Relaxed point defects in In2CdSnN4 (Pmn21)

Each is one defect in a periodic cell, named by the atoms that it adds and removes. Nearby atoms may have rearranged, and its site needn't be the most stable one. Unless it was free, the lattice is the bulk crystal's, which may come from another functional.

One N vacancy (Cd8In16N31Sn8, charge +1), loosely relaxed in r2SCAN+rVV10:
63
Lattice="7.1147 6.0865 -5.7128 7.1147 -6.0865 -5.7128 -7.1147 6.0865 -5.7128" pbc="T T T"
N 7.117 4.954 -15.059
In 5.321 4.066 -14.282
In 8.913 4.066 -14.282
N 3.579 1.144 -12.213
N 10.655 1.145 -12.214
N 3.57 7.211 -12.215
N 1.668 4.044 -12.127
N 5.473 4.092 -12.125
N 8.762 4.093 -12.126
N 1.672 10.143 -12.134
N 7.117 0.937 -12.021
Sn 7.118 5.16 -11.458
In 1.781 2.016 -11.42
In 5.363 2.049 -11.428
In 8.87 2.049 -11.428
Cd 3.553 5.069 -11.431
In 1.772 8.113 -11.428
Sn 0.002 11.121 -11.42
N 7.117 -1.135 -9.357
N 0.002 4.947 -9.363
N 7.117 4.971 -9.394
N 5.225 2.043 -9.274
N 9.008 2.042 -9.275
N -1.894 8.125 -9.274
N 1.898 8.125 -9.275
N 3.569 -0.937 -9.166
N 10.665 -0.937 -9.165
N -1.885 2.019 -9.244
N 1.889 2.019 -9.244
N 3.554 5.152 -9.149
In 5.335 -2.027 -8.572
In 8.899 -2.027 -8.572
Cd 0.002 1.002 -8.646
Sn 3.576 1.034 -8.57
Cd 7.117 1.007 -8.583
Sn 10.658 1.034 -8.569
In -1.783 4.068 -8.575
In 1.787 4.068 -8.576
In 5.338 4.077 -8.583
In 8.896 4.077 -8.583
Sn -3.55 7.125 -8.568
Cd 0.002 7.091 -8.592
Sn 3.554 7.125 -8.568
N 3.549 1.124 -6.503
N 5.452 -2.043 -6.415
N -1.64 4.03 -6.414
N 1.645 4.031 -6.415
N 5.447 4.056 -6.422
N 7.117 -5.157 -6.265
N 7.117 0.93 -6.301
In 5.338 -4.07 -5.707
Cd 3.566 -1.018 -5.718
Sn 7.117 -1.047 -5.714
In -1.782 2.02 -5.709
In 1.787 2.02 -5.709
In 5.346 2.026 -5.715
Cd -3.55 5.081 -5.733
Sn 0.003 5.057 -5.699
Cd 3.554 5.082 -5.733
N -1.876 2.016 -3.568
N 1.881 2.016 -3.568
N 3.564 -0.934 -3.436
Cd 0.002 0.994 -2.816

One Cd vacancy (Cd7In16N32Sn8, charge -2), relaxed in r2SCAN+rVV10:
63
Lattice="7.1147 6.0865 -5.7128 7.1147 -6.0865 -5.7128 -7.1147 6.0865 -5.7128" pbc="T T T"
N 7.117 4.83 -15.12
In 5.35 4.106 -14.285
In 8.885 4.107 -14.285
Sn 3.582 7.14 -14.288
N 3.548 1.14 -12.215
N 10.688 1.141 -12.214
N 3.544 7.218 -12.217
N 1.657 4.043 -12.127
N 5.447 4.048 -12.123
N 8.79 4.049 -12.123
N 1.671 10.144 -12.146
N 7.118 0.932 -12.011
In 1.742 1.999 -11.377
In 5.338 2.021 -11.422
In 8.897 2.021 -11.422
Sn 0.003 5.046 -11.416
Cd 3.55 5.078 -11.434
Sn 7.118 5.063 -11.444
In 1.778 8.127 -11.41
Sn 0.003 11.138 -11.406
N 7.118 -1.144 -9.359
N 7.118 4.914 -9.369
N 0.003 4.979 -9.353
N 5.251 2.008 -9.266
N 8.985 2.008 -9.265
N -1.947 2.07 -9.285
N 1.955 2.071 -9.286
N -1.906 8.128 -9.256
N 1.911 8.128 -9.256
N 3.573 -0.931 -9.151
N 10.662 -0.931 -9.15
N 3.557 5.161 -9.151
In 5.329 -2.035 -8.57
In 8.906 -2.035 -8.569
Cd 7.118 0.99 -8.561
Sn 3.54 1.054 -8.575
In -1.769 4.034 -8.577
In 1.775 4.034 -8.577
In 5.326 4.05 -8.585
In 8.909 4.051 -8.585
Cd 0.003 7.12 -8.585
Sn 3.573 7.134 -8.564
N 3.578 1.131 -6.504
N 7.118 -5.167 -6.362
N 5.464 -2.044 -6.415
N -1.667 4.064 -6.413
N 1.674 4.064 -6.412
N 5.45 4.057 -6.434
N 7.118 0.939 -6.276
N 0.004 0.928 -6.207
In -1.744 2 -5.768
In 1.752 2.001 -5.768
In 5.379 -4.087 -5.664
Cd 3.571 -1.008 -5.721
In 5.343 2.041 -5.698
Sn 0.004 5.042 -5.711
Cd -3.559 5.086 -5.723
Cd 3.566 5.086 -5.723
N -1.895 2.039 -3.585
N 1.901 2.039 -3.584
N 3.564 -0.926 -3.438
Cd 0.003 0.988 -2.925
Sn 3.547 1.047 -2.852

One Cd vacancy (Cd7In16N32Sn8, charge -1, atomic moments summing to 0.7 μB), relaxed in r2SCAN+rVV10:
63
Lattice="7.1147 6.0865 -5.7128 7.1147 -6.0865 -5.7128 -7.1147 6.0865 -5.7128" pbc="T T T"
N 7.117 4.868 -15.107
In 5.361 4.102 -14.284
In 8.874 4.101 -14.284
Sn 3.558 7.103 -14.259
N 3.552 1.132 -12.213
N 10.685 1.132 -12.213
N 3.545 7.22 -12.203
N 1.661 4.045 -12.124
N 5.446 4.049 -12.123
N 8.79 4.049 -12.123
N 1.67 10.144 -12.146
N 7.118 0.927 -12.006
Sn 7.118 5.069 -11.457
In 1.744 1.997 -11.422
In 5.342 2.022 -11.435
In 8.894 2.022 -11.435
Sn 0.003 5.048 -11.42
Cd 3.555 5.076 -11.433
In 1.772 8.13 -11.404
Sn 0.003 11.128 -11.398
N 7.117 -1.141 -9.351
N 7.118 4.913 -9.38
N 0.003 4.976 -9.355
N 5.234 2.016 -9.272
N 9.002 2.015 -9.272
N -2.019 2.109 -9.319
N 2.028 2.111 -9.321
N -1.902 8.126 -9.253
N 1.908 8.126 -9.253
N 3.569 -0.944 -9.15
N 10.666 -0.945 -9.151
N 3.561 5.155 -9.152
In 5.331 -2.043 -8.568
In 8.904 -2.042 -8.568
Cd 7.118 0.989 -8.565
In -1.769 4.071 -8.559
In 1.775 4.072 -8.559
In 5.333 4.06 -8.581
In 8.903 4.059 -8.581
Cd 0.003 7.122 -8.581
Sn 3.568 7.132 -8.565
Sn 3.563 1.017 -8.546
N 3.576 1.134 -6.49
N 7.118 -5.172 -6.355
N 5.461 -2.042 -6.412
N -1.666 4.059 -6.406
N 1.673 4.06 -6.406
N 5.451 4.056 -6.434
N 7.118 0.939 -6.287
N 0.004 0.934 -6.238
In -1.741 1.998 -5.754
In 1.748 1.999 -5.754
In 5.377 -4.089 -5.708
Cd 3.566 -1.011 -5.72
In 5.349 2.043 -5.691
Sn 0.003 5.039 -5.703
Cd -3.562 5.077 -5.721
Cd 3.569 5.077 -5.721
N -1.893 2.03 -3.576
N 1.899 2.03 -3.575
N 3.56 -0.932 -3.439
Cd 0.003 0.98 -2.926
Sn 3.553 1.045 -2.853

One Sn vacancy (Cd8In16N32Sn7, charge -4), loosely relaxed in r2SCAN+rVV10:
63
Lattice="7.1147 6.0865 -5.7128 7.1147 -6.0865 -5.7128 -7.1147 6.0865 -5.7128" pbc="T T T"
N 7.116 4.936 -15.064
In 5.295 4.084 -14.278
In 8.936 4.083 -14.278
N 3.573 1.087 -12.211
N 10.657 1.087 -12.211
N 3.565 7.243 -12.226
N 1.757 4.006 -12.145
N 5.455 4.074 -12.126
N 8.777 4.075 -12.126
N 1.688 10.159 -12.112
N 7.115 0.965 -12.024
In 1.761 2.074 -11.456
In 5.335 2.03 -11.445
In 8.896 2.03 -11.445
Sn 7.116 5.044 -11.418
Cd 3.475 5.082 -11.445
In 1.714 8.055 -11.443
Sn 0.001 11.113 -11.42
N 7.116 -1.153 -9.455
N 7.116 4.941 -9.353
N -1.893 2.014 -9.281
N 1.895 2.014 -9.281
N 5.222 2.038 -9.293
N 9.009 2.039 -9.293
N -1.932 8.154 -9.273
N 1.933 8.154 -9.273
N 3.579 -0.916 -9.17
N 10.652 -0.916 -9.171
N 0.001 5.017 -9.197
N 3.586 5.159 -9.155
In -1.744 4.092 -8.661
In 1.746 4.092 -8.662
Cd 0 7.095 -8.667
Cd 0.001 1.013 -8.598
Sn 10.667 1.05 -8.572
Sn 3.563 1.05 -8.572
In 5.327 4.051 -8.551
In 8.905 4.05 -8.55
Sn 3.572 7.131 -8.558
In 5.378 -2.007 -8.496
In 8.853 -2.008 -8.495
Cd 7.115 0.93 -8.508
N 3.552 1.157 -6.513
N 1.681 4.03 -6.45
N 5.356 -2.083 -6.434
N -1.679 4.03 -6.45
N 5.429 4.072 -6.4
N 7.116 -5.182 -6.285
N 0.001 0.927 -6.305
N 7.115 1.002 -6.337
Sn 0.001 5.043 -5.81
In 5.355 -4.015 -5.742
Cd 3.641 -1.004 -5.731
In -1.775 2.03 -5.717
In 1.776 2.03 -5.717
In 5.402 1.969 -5.73
Cd -3.53 5.061 -5.721
Cd 3.532 5.059 -5.721
N -1.877 2.022 -3.572
N 1.878 2.022 -3.573
N 3.531 -0.927 -3.442
Cd 0.001 1.003 -2.849
Sn 3.544 1.045 -2.846

One Sn vacancy (Cd8In16N32Sn7, charge -2, atomic moments summing to 1.4 μB), loosely relaxed in r2SCAN+rVV10:
63
Lattice="7.1147 6.0865 -5.7128 7.1147 -6.0865 -5.7128 -7.1147 6.0865 -5.7128" pbc="T T T"
N 7.116 4.938 -15.056
In 5.309 4.078 -14.268
In 8.923 4.078 -14.267
Sn 3.562 7.133 -14.284
N 3.548 1.122 -12.201
N 10.682 1.118 -12.2
N 1.795 3.979 -12.192
N 3.575 7.227 -12.222
N 5.439 4.069 -12.111
N 8.79 4.07 -12.111
N 1.674 10.133 -12.111
N 7.115 0.962 -12.019
In 1.738 2.036 -11.421
In 5.337 2.025 -11.434
In 8.894 2.024 -11.435
Sn 7.115 5.041 -11.408
Cd 3.503 5.096 -11.42
In 1.792 8.078 -11.397
Sn 0.001 11.107 -11.408
N 7.113 -1.152 -9.454
N -1.889 2.025 -9.27
N 1.89 2.025 -9.268
N 5.222 2.03 -9.277
N 9.008 2.03 -9.278
N 7.115 4.937 -9.346
N 0.003 5.008 -9.313
N 3.568 -0.924 -9.167
N 10.662 -0.925 -9.164
N -1.921 8.14 -9.249
N 1.923 8.14 -9.249
N 3.578 5.157 -9.142
In -1.728 4.104 -8.653
In 5.365 -2.012 -8.567
In 8.862 -2.011 -8.574
Cd 7.115 0.931 -8.604
Cd 0 1.01 -8.579
Sn 3.554 1.046 -8.57
In 1.731 4.103 -8.648
In 5.324 4.051 -8.555
In 8.907 4.051 -8.556
Sn -3.575 7.127 -8.551
Cd 0.001 7.062 -8.645
Sn 3.577 7.128 -8.55
N 5.332 -2.101 -6.476
N 3.541 1.139 -6.508
N 7.116 1.162 -6.42
N -1.683 4.043 -6.446
N 1.684 4.042 -6.443
N 5.443 4.045 -6.398
N 7.114 -5.19 -6.297
N 0.001 0.922 -6.296
Sn 0 5.044 -5.811
In 5.376 -4.044 -5.712
Cd 3.617 -0.995 -5.71
In -1.765 2.034 -5.722
In 1.767 2.032 -5.722
In 5.325 1.99 -5.685
Cd -3.542 5.07 -5.728
Cd 3.544 5.069 -5.726
N -1.88 2.024 -3.572
N 1.881 2.023 -3.571
N 3.538 -0.93 -3.43
Cd 0 0.998 -2.864

One Sn vacancy (Cd8In16N32Sn7, charge -3, atomic moments summing to 0.7 μB), loosely relaxed in r2SCAN+rVV10:
63
Lattice="7.1147 6.0865 -5.7128 7.1147 -6.0865 -5.7128 -7.1147 6.0865 -5.7128" pbc="T T T"
N 7.116 4.944 -15.065
In 5.312 4.079 -14.281
In 8.93 4.091 -14.27
N 3.559 1.142 -12.216
N 10.637 1.076 -12.203
N 1.905 3.894 -12.243
N 3.558 7.247 -12.229
N 5.423 4.083 -12.12
N 8.78 4.085 -12.116
N 1.698 10.196 -12.127
N 7.105 0.967 -12.033
In 1.731 1.985 -11.4
In 5.344 2.036 -11.435
In 8.884 2.034 -11.447
Sn 7.107 5.046 -11.417
Cd 3.491 5.135 -11.412
In 1.735 8.1 -11.44
N 7.092 -1.133 -9.453
N 7.109 4.946 -9.356
N -1.898 2.011 -9.274
N 1.895 2.019 -9.256
N 9.006 2.048 -9.297
N 5.214 2.05 -9.289
N -1.925 8.155 -9.279
N 1.933 8.167 -9.274
N 3.569 -0.907 -9.177
N 10.655 -0.922 -9.15
N 0.017 4.984 -9.149
N 3.571 5.162 -9.145
Cd 0.009 7.069 -8.705
In 8.837 -2.007 -8.619
Cd -0.007 1.015 -8.589
Sn 3.573 1.049 -8.561
Sn 10.655 1.056 -8.574
In -1.742 4.086 -8.639
In 1.758 4.088 -8.597
In 8.904 4.063 -8.564
Sn 3.562 7.141 -8.55
In 5.358 -2.019 -8.54
Cd 7.11 0.949 -8.504
In 5.324 4.062 -8.549
N 5.337 -2.144 -6.493
N 3.562 1.146 -6.502
N 7.146 1.069 -6.354
N -1.694 4.037 -6.423
N 1.681 4.018 -6.393
N 5.423 4.075 -6.401
N 7.096 -5.186 -6.284
N -0.002 0.926 -6.305
Sn -0.006 5.053 -5.814
In 5.334 -4.039 -5.729
Cd 3.687 -1.012 -5.733
In -1.777 2.026 -5.722
In 1.779 2.004 -5.716
In 5.411 1.966 -5.733
Sn 7.111 5.016 -5.709
Cd -3.536 5.09 -5.727
Cd 3.539 5.058 -5.715
N -1.882 2.006 -3.583
N 1.874 2.009 -3.565
N 3.545 -0.925 -3.443
Sn 3.555 1.045 -2.856
Cd -0.014 1 -2.849

One Sn vacancy (Cd8In16N32Sn7, charge -1, atomic moments summing to 2.1 μB), relaxed in r2SCAN+rVV10:
63
Lattice="7.1147 6.0865 -5.7128 7.1147 -6.0865 -5.7128 -7.1147 6.0865 -5.7128" pbc="T T T"
N 7.115 4.935 -15.066
In 5.308 4.079 -14.278
In 8.922 4.08 -14.277
N 3.551 1.121 -12.206
N 10.682 1.12 -12.205
N 1.8 3.978 -12.151
N 3.58 7.234 -12.228
N 5.443 4.068 -12.122
N 8.788 4.068 -12.121
N 1.678 10.131 -12.117
N 7.116 0.951 -12.038
In 1.74 2.01 -11.423
In 5.339 2.027 -11.442
In 8.894 2.026 -11.443
Sn 7.115 5.045 -11.415
Cd 3.529 5.11 -11.426
In 1.797 8.081 -11.404
Sn 0.001 11.1 -11.417
N 7.115 -1.148 -9.426
N 7.115 4.942 -9.354
N -1.886 2.011 -9.271
N 1.888 2.011 -9.271
N 5.226 2.029 -9.286
N 9.005 2.029 -9.287
N -1.923 8.136 -9.256
N 1.925 8.137 -9.255
N 3.574 -0.928 -9.168
N 10.655 -0.929 -9.167
N 0 5.004 -9.205
N 3.588 5.163 -9.15
In 1.795 4.068 -8.651
Cd 7.116 0.945 -8.592
Cd 0.002 0.993 -8.572
Sn 3.564 1.041 -8.575
Sn 10.667 1.041 -8.576
In 5.334 4.049 -8.561
In 8.896 4.049 -8.561
In -1.795 4.068 -8.65
Cd 0.001 7.123 -8.639
Sn 3.583 7.134 -8.555
In 5.365 -2.009 -8.549
In 8.864 -2.008 -8.546
N 3.537 1.148 -6.514
N -1.667 4.056 -6.465
N 1.668 4.055 -6.465
N 5.313 -2.111 -6.442
N 7.117 1.148 -6.401
N 5.438 4.045 -6.404
N 7.117 -5.197 -6.31
N 0.001 0.929 -6.293
Sn 0.001 5.049 -5.774
In 5.379 -4.076 -5.71
Cd 3.588 -0.977 -5.713
In -1.762 2.041 -5.727
In 1.764 2.041 -5.726
In 5.321 1.994 -5.692
Cd -3.542 5.07 -5.731
Cd 3.542 5.068 -5.731
N -1.879 2.038 -3.575
N 1.881 2.039 -3.573
N 3.527 -0.924 -3.437
Cd 0.001 1.001 -2.877
Sn 3.534 1.047 -2.843

One In vacancy (Cd8In15N32Sn8, charge -3), relaxed in r2SCAN+rVV10:
63
Lattice="7.1147 6.0865 -5.7128 7.1147 -6.0865 -5.7128 -7.1147 6.0865 -5.7128" pbc="T T T"
N 7.109 4.918 -15.091
In 5.321 4.06 -14.291
In 8.902 4.069 -14.299
Sn 3.558 7.117 -14.273
N 3.617 1.1 -12.236
N 10.666 1.171 -12.212
N 1.704 4.173 -12.162
N 3.575 7.236 -12.214
N 5.471 4.065 -12.136
N 8.778 4.058 -12.139
N 1.65 10.11 -12.12
N 7.13 0.951 -11.997
In 5.295 2.018 -11.45
In 8.887 2.032 -11.418
Sn 0.046 5.015 -11.448
Cd 3.546 5.04 -11.437
Sn 7.12 5.056 -11.422
In 1.766 8.082 -11.43
N 7.118 -1.146 -9.372
N 7.124 4.944 -9.364
N -0.013 4.974 -9.37
N -1.916 2.046 -9.275
N 5.237 2.026 -9.282
N 9.001 2.024 -9.259
N -1.891 8.12 -9.271
N 1.903 8.112 -9.269
N 3.564 -0.941 -9.154
N 10.675 -0.932 -9.179
N 3.581 5.172 -9.148
N 1.859 2.027 -9.035
Cd 0.004 1.002 -8.665
In 5.334 -2.019 -8.57
Cd 7.106 0.98 -8.565
Sn 3.535 1.058 -8.591
In -1.792 4.079 -8.569
In 1.789 4.051 -8.633
In 5.337 4.055 -8.566
In 8.906 4.062 -8.557
Cd -0.01 7.095 -8.567
Sn 3.581 7.139 -8.557
In 8.902 -2.065 -8.526
Sn -3.571 7.137 -8.524
N 3.594 1.086 -6.503
N 7.021 -5.222 -6.36
N 5.454 -2.035 -6.416
N 5.43 4.009 -6.417
N -1.666 4.06 -6.413
N 1.67 4.101 -6.438
N -0.008 0.929 -6.317
N 7.098 0.939 -6.288
In 1.794 2.033 -5.822
In 5.408 -4.08 -5.725
Cd 3.571 -1.017 -5.722
In -1.756 2.031 -5.719
In 5.336 2 -5.699
Sn 0.002 5.057 -5.716
Cd 3.567 5.1 -5.746
Sn 7.096 5.061 -5.739
Cd -3.607 5.159 -5.731
N 1.921 2.037 -3.654
N -1.875 2.037 -3.566
N 3.544 -0.937 -3.458
Cd 0.071 1.033 -2.822

One In vacancy (Cd8In15N32Sn8, charge -2, atomic moments summing to 0.7 μB), loosely relaxed in r2SCAN+rVV10:
63
Lattice="7.1147 6.0865 -5.7128 7.1147 -6.0865 -5.7128 -7.1147 6.0865 -5.7128" pbc="T T T"
N 7.112 4.926 -15.093
In 5.334 4.049 -14.296
In 8.901 4.07 -14.298
Sn 3.554 7.117 -14.273
N 3.612 1.116 -12.242
N 10.658 1.156 -12.207
N 1.719 4.327 -12.236
N 3.562 7.212 -12.207
N 8.782 4.047 -12.141
N 5.477 4.055 -12.141
N 1.657 10.117 -12.128
N 7.123 0.946 -11.991
In 5.293 2.014 -11.446
In 8.882 2.022 -11.416
Sn -0.03 5.028 -11.397
Cd 3.621 5.064 -11.402
Sn 7.129 5.05 -11.427
In 1.772 8.102 -11.42
N 7.113 -1.144 -9.361
N 7.125 4.939 -9.37
N -1.92 2.045 -9.265
N 5.233 2.031 -9.281
N 9.001 2.021 -9.256
N -0.01 4.96 -9.344
N -1.89 8.115 -9.29
N 1.895 8.109 -9.266
N 3.56 -0.937 -9.157
N 10.68 -0.937 -9.168
N 3.578 5.17 -9.139
N 1.859 2.047 -9.022
Cd 0.008 1.007 -8.676
In 8.91 -2.085 -8.642
In 5.322 -2.024 -8.58
Cd 7.102 0.991 -8.579
Sn 3.534 1.059 -8.598
In 1.798 4.061 -8.579
In 5.345 4.057 -8.563
In 8.907 4.064 -8.566
Cd -0.016 7.101 -8.555
Sn 3.575 7.142 -8.551
In -1.807 4.073 -8.549
Sn -3.56 7.131 -8.525
N 3.603 1.078 -6.509
N 7.017 -5.206 -6.364
N 5.455 -2.057 -6.421
N 5.455 4.006 -6.416
N -1.686 4.055 -6.397
N 1.669 4.099 -6.394
N -0.012 0.921 -6.322
N 7.129 0.913 -6.295
In 1.791 2.014 -5.841
In 5.386 -4.098 -5.712
Cd 3.563 -1.025 -5.726
In -1.755 2.02 -5.716
In 5.345 1.995 -5.714
Sn -0.015 5.056 -5.713
Cd 3.586 5.091 -5.747
Sn 7.113 5.072 -5.738
Cd -3.621 5.182 -5.733
N 1.918 2.008 -3.659
N -1.881 2.032 -3.566
N 3.547 -0.937 -3.463
Cd 0.059 1.018 -2.827

One interstitial N atom (Cd8In16N33Sn8, charge +1, atomic moments summing to 1.4 μB), loosely relaxed in r2SCAN+rVV10:
65
Lattice="7.1147 6.0865 -5.7128 7.1147 -6.0865 -5.7128 -7.1147 6.0865 -5.7128" pbc="T T T"
N 7.123 4.934 -15.046
In 8.915 4.059 -14.271
Sn 3.563 7.13 -14.267
In 5.343 4.051 -14.25
N 1.368 4.306 -12.434
N 3.611 1.043 -12.193
N 10.694 1.16 -12.18
N 3.566 7.262 -12.205
N 5.508 4.03 -12.107
N 8.796 4.034 -12.122
N 1.665 10.132 -12.096
N 7.127 0.949 -12.003
N 2.214 3.775 -11.62
In 5.347 2.012 -11.397
In 8.9 2.018 -11.4
Sn 7.162 5.019 -11.385
In 1.766 8.103 -11.401
Sn -0.009 11.098 -11.39
Cd 3.877 5.273 -11.295
In 1.842 1.669 -11.246
N 7.098 -1.114 -9.412
N 0.012 4.943 -9.36
N -1.878 2.023 -9.251
N 7.133 4.94 -9.326
N 1.904 8.112 -9.255
N 10.719 -0.922 -9.165
N 5.218 2.031 -9.247
N 9.014 2.029 -9.247
N -1.89 8.108 -9.227
N 3.578 -0.951 -9.139
N 1.889 1.943 -9.141
N 3.589 5.172 -9.072
In 8.93 -2.003 -8.852
In 5.352 -2.029 -8.572
Cd 7.123 1.006 -8.584
In -1.784 4.048 -8.56
In 1.817 4.034 -8.608
Cd -0.037 0.961 -8.509
Sn 3.603 1.002 -8.495
In 5.354 4.052 -8.535
In 8.913 4.056 -8.532
Sn -3.553 7.112 -8.542
Cd 0.018 7.105 -8.549
Sn 3.568 7.153 -8.52
N 5.394 -2.041 -6.411
N 3.572 1.103 -6.446
N -1.644 4.037 -6.426
N 1.673 4.043 -6.423
N 5.44 4.066 -6.391
N 7.129 -5.178 -6.274
N 7.063 1.018 -6.294
N -0.01 0.904 -6.248
Sn 0.002 5.059 -5.755
Cd 3.56 5.11 -5.763
In 5.369 -4.067 -5.681
Cd 3.511 -1.027 -5.68
Sn 6.88 -0.894 -5.654
In -1.745 2.041 -5.684
In 1.765 1.995 -5.741
In 5.297 2.075 -5.661
Cd -3.523 4.997 -5.698
N 1.904 2.009 -3.566
N -1.874 2.026 -3.533
N 3.565 -0.945 -3.417
Cd 0.017 1 -2.849

One interstitial N atom (Cd8In16N33Sn8, charge +3), loosely relaxed in r2SCAN+rVV10:
65
Lattice="7.1147 6.0865 -5.7128 7.1147 -6.0865 -5.7128 -7.1147 6.0865 -5.7128" pbc="T T T"
N 7.123 4.97 -15.06
In 8.85 3.994 -14.268
In 5.3 4.099 -14.287
Sn 3.555 7.153 -14.272
N 3.557 1.12 -12.27
N 10.671 1.158 -12.194
N 3.556 7.228 -12.218
N 1.66 4.105 -12.133
N 5.45 4.104 -12.132
N 8.778 4.051 -12.127
N 1.671 10.144 -12.088
N 7.135 0.922 -11.989
In 1.738 2.042 -11.681
In 5.376 2.041 -11.677
In 8.89 2.029 -11.412
Sn 7.133 5.047 -11.423
Cd 3.555 5.106 -11.407
In 1.781 8.109 -11.42
Sn 0.014 11.126 -11.405
N 3.551 2.653 -9.887
N 2.428 2.185 -9.393
N 4.681 2.179 -9.411
N -0.027 4.947 -9.364
N 7.136 4.946 -9.364
N 7.1 -1.115 -9.348
N -1.894 2.064 -9.266
N 9.004 2.064 -9.266
N 1.867 8.092 -9.278
N 10.67 -0.896 -9.172
N -1.878 8.142 -9.221
N 3.555 -1.055 -9.136
N 3.554 5.238 -9.117
In 5.374 -2.094 -8.556
In 8.923 -1.986 -8.576
Cd -0.002 7.084 -8.576
Cd -0.205 0.902 -8.504
Cd 7.314 0.904 -8.503
In -1.791 4.073 -8.518
In 8.901 4.073 -8.517
In 1.761 4.272 -8.51
In 5.347 4.274 -8.512
Sn 3.555 7.197 -8.536
Sn 3.559 0.712 -8.215
N 5.448 -2.036 -6.415
N -1.674 4.057 -6.376
N 1.665 4.054 -6.401
N 5.447 4.054 -6.403
N 7.094 -5.164 -6.275
N 0.021 0.943 -6.304
N 7.093 0.943 -6.303
N 3.557 1.065 -6.253
In 5.338 -4.057 -5.699
Sn 7.093 -1.041 -5.709
In -1.783 2.023 -5.708
Sn -0.017 5.04 -5.692
Cd -3.559 5.106 -5.718
Cd 3.556 5.114 -5.717
Cd 3.556 -1.153 -5.603
In 1.738 2.05 -5.647
In 5.375 2.051 -5.646
N -1.87 2.003 -3.565
N 1.875 2.055 -3.508
N 3.554 -0.958 -3.389
Cd -0.001 0.996 -2.863
Sn 3.556 1.025 -2.905

One interstitial N atom (Cd8In16N33Sn8, charge -1), relaxed in r2SCAN+rVV10:
65
Lattice="7.1147 6.0865 -5.7128 7.1147 -6.0865 -5.7128 -7.1147 6.0865 -5.7128" pbc="T T T"
N 7.069 4.982 -15.118
In 5.296 4.033 -14.404
In 8.839 4.104 -14.309
N 3.565 1.152 -12.325
N 5.425 4.103 -12.251
N 10.648 1.174 -12.223
N 8.735 4.07 -12.156
N 3.54 7.256 -12.244
N 1.632 10.156 -12.161
N 7.082 0.948 -12.061
N 1.668 4.028 -12.118
In 8.845 2.042 -11.464
In 5.327 2.075 -11.512
Cd 3.552 5.1 -11.472
Sn 7.071 5.069 -11.472
In 1.804 1.995 -11.431
Sn 0.01 5.015 -11.391
In 1.771 8.141 -11.415
N 4.812 2.448 -9.503
N -1.925 8.121 -9.482
N 7.143 -1.228 -9.418
N 7.119 5.021 -9.408
N -1.901 2.049 -9.314
N 1.811 1.996 -9.273
N 9.058 2.07 -9.326
N -0.009 4.925 -9.334
N 1.827 8.174 -9.266
N 3.488 -0.942 -9.226
N 10.637 -0.912 -9.18
N 3.471 5.281 -9.206
Cd -0.072 7.102 -8.675
In 8.912 -2.051 -8.558
In 5.301 -1.927 -8.598
Cd -0.057 1.012 -8.584
Sn 10.692 1.057 -8.59
In 1.807 4.043 -8.605
In -1.802 4.06 -8.574
In 8.863 4.081 -8.597
In 5.283 4.279 -8.606
Sn 3.494 7.217 -8.569
Cd 7.419 0.835 -8.513
Sn 3.46 0.991 -8.504
N 5.436 1.545 -8.394
N 1.649 4.071 -6.454
N 5.405 4.134 -6.464
N 5.441 -2.002 -6.439
N 3.369 1.086 -6.431
N -1.69 4.072 -6.423
N 7.112 -5.128 -6.32
N -0.079 0.961 -6.311
N 7.202 0.88 -6.211
In 5.325 1.986 -6.056
In 5.337 -4.039 -5.752
Cd -3.583 5.128 -5.787
Sn -0.013 5.061 -5.751
Cd 3.526 -1.027 -5.717
In -1.817 2.055 -5.698
In 1.673 2.056 -5.696
Cd 3.515 5.111 -5.74
Sn 7.084 5.068 -5.746
N 1.858 2.032 -3.558
N -1.935 2.093 -3.547
N 3.544 -0.954 -3.448
Sn 3.563 1.048 -2.967
Cd -0.036 1.062 -2.874

One interstitial N atom (Cd8In16N33Sn8, charge -3), loosely relaxed in r2SCAN+rVV10:
65
Lattice="7.1147 6.0865 -5.7128 7.1147 -6.0865 -5.7128 -7.1147 6.0865 -5.7128" pbc="T T T"
N 7.107 5.07 -15.013
In 5.317 4.083 -14.373
In 8.899 4.21 -14.199
N 3.593 7.304 -12.398
N 10.633 1.311 -12.283
N 1.655 3.931 -12.317
N 3.546 1.097 -12.212
N 5.467 4.055 -12.187
N 8.787 4.158 -12.054
N 1.703 10.058 -12.091
N 7.091 0.948 -12.028
Cd 3.598 5.056 -11.604
In 1.746 2.005 -11.468
In 5.326 2.028 -11.461
In 8.859 2.079 -11.487
Sn 7.091 5.08 -11.402
Sn 0.073 11.094 -11.362
Sn 0.246 5.098 -11.319
In 1.802 7.945 -11.326
N 2.18 5.901 -10.263
N 7.055 -1.168 -9.421
N -1.915 2.028 -9.37
N 10.648 -0.949 -9.294
N 5.252 2.026 -9.311
N 8.951 2.024 -9.331
N 1.897 2.105 -9.307
N -0.167 4.9 -9.282
N 7.127 4.945 -9.347
N -1.935 8.097 -9.229
N 1.798 8.344 -9.156
N 3.577 -0.863 -9.12
In 8.869 -2.051 -8.708
Sn 10.649 1.036 -8.7
In 1.833 4.215 -8.672
Sn 3.381 7.017 -8.693
Cd 7.111 0.934 -8.594
Cd -0.016 1.124 -8.587
Sn 3.56 1.119 -8.577
In -1.894 4.018 -8.566
Cd 0.015 7.071 -8.61
In 5.308 -2.051 -8.536
In 8.887 4.018 -8.533
In 5.46 3.98 -8.437
N 3.744 5.046 -8.201
N 3.543 1.15 -6.514
N 5.58 -1.963 -6.398
N 7.086 0.922 -6.36
N 1.576 4.038 -6.438
N -1.735 4.065 -6.416
N 7.107 -5.209 -6.318
N -0.034 0.95 -6.305
N 5.577 3.95 -6.257
Cd 3.585 5.134 -5.929
In 5.343 -4.021 -5.804
In 1.749 2.04 -5.756
Sn -0.05 5.043 -5.766
Cd 3.653 -1.008 -5.728
In 5.361 1.941 -5.669
In -1.818 2.033 -5.74
Cd -3.589 5.057 -5.674
N -2.006 2.003 -3.593
N 1.844 1.969 -3.602
N 3.486 -0.942 -3.453
Cd -0.097 1.003 -2.88
Sn 3.508 1.018 -2.848
